Relaxed surfaces of TiCu2Te4K2 (P42/mcm)

Miller indices refer to the conventional cell with roughly a = 6.0 Å, c = 14.2 Å. A slab's termination, or an adsorbate's site, needn't be the most stable one. Unless it was free, the lattice is the bulk crystal's, which may come from another functional.

A (001) slab (4 Cu, 4 K, 8 Te and 2 Ti atoms), relaxed in r2SCAN:
18
Lattice="6.0733 0 0 0 6.0733 0 0 0 30.0483" pbc="T T F"
K 1.576 4.497 8.395
Te 1.524 1.495 9.901
Te 4.579 4.549 9.901
Cu 3.045 0 11.397
Ti 6.067 0.006 11.409
Cu 0 3.028 11.397
Te 4.551 1.522 12.897
Te 1.525 4.549 12.894
K 1.498 1.498 15.024
K 4.576 4.576 15.024
Te 4.549 1.525 17.154
Te 1.522 4.551 17.151
Ti 0.006 6.067 18.64
Cu 3.028 0 18.652
Cu 0 3.045 18.652
Te 1.495 1.524 20.147
Te 4.549 4.579 20.147
K 4.497 1.576 21.653

A (001) slab (4 Cu, 4 K, 8 Te and 2 Ti atoms), relaxed in r2SCAN with the first 7 atoms held:
18
Lattice="6.0733 0 0 0 6.0733 0 0 0 27.9218" pbc="T T F"
K 4.575 1.498 12.898
K 1.498 4.575 12.898
Te 1.519 1.519 15.024
Te 4.555 4.555 15.024
Ti 0 0 16.52
Cu 3.037 0 16.52
Cu 0 3.037 16.52
Te 4.572 1.501 8.005
Te 1.501 4.572 8.005
Cu 3.037 0 9.433
Cu 0 3.037 9.433
Ti 0 0 9.473
Te 1.548 1.548 10.955
Te 4.525 4.525 10.955
Te 4.554 1.519 18.076
Te 1.519 4.554 18.076
K 1.534 1.534 19.675
K 4.539 4.539 19.675

A (100) slab (8 Cu, 8 K, 16 Te and 4 Ti atoms), relaxed in r2SCAN:
36
Lattice="6.0733 0 0 0 14.4883 0 0 0 27.7065" pbc="T T F"
Cu 0 3.622 8.028
Te 4.515 2.047 9.066
Te 1.559 5.197 9.066
K 4.578 7.572 9.303
K 1.495 14.161 9.303
Te 1.531 9.435 9.47
Te 4.542 12.298 9.47
Ti 0 3.622 10.624
Cu 3.037 3.622 10.572
Ti 0 10.866 11.001
Cu 3.037 10.866 11.048
Te 1.528 2.138 12.113
Te 4.545 5.106 12.113
K 1.513 7.31 12.309
K 4.56 14.422 12.309
Te 4.569 9.356 12.55
Te 1.504 12.377 12.55
Cu 0 3.622 13.647
Cu 0 10.866 14.059
Te 4.569 2.111 15.156
Te 1.504 5.133 15.156
K 1.513 0.066 15.397
K 4.56 7.178 15.397
Te 1.528 9.382 15.593
Te 4.545 12.35 15.593
Ti 0 3.622 16.705
Cu 3.037 3.622 16.659
Ti 0 10.866 17.083
Cu 3.037 10.866 17.134
Te 1.531 2.19 18.237
Te 4.542 5.054 18.237
K 4.578 0.328 18.404
K 1.495 6.917 18.404
Te 4.515 9.291 18.64
Te 1.559 12.441 18.64
Cu 0 10.866 19.679
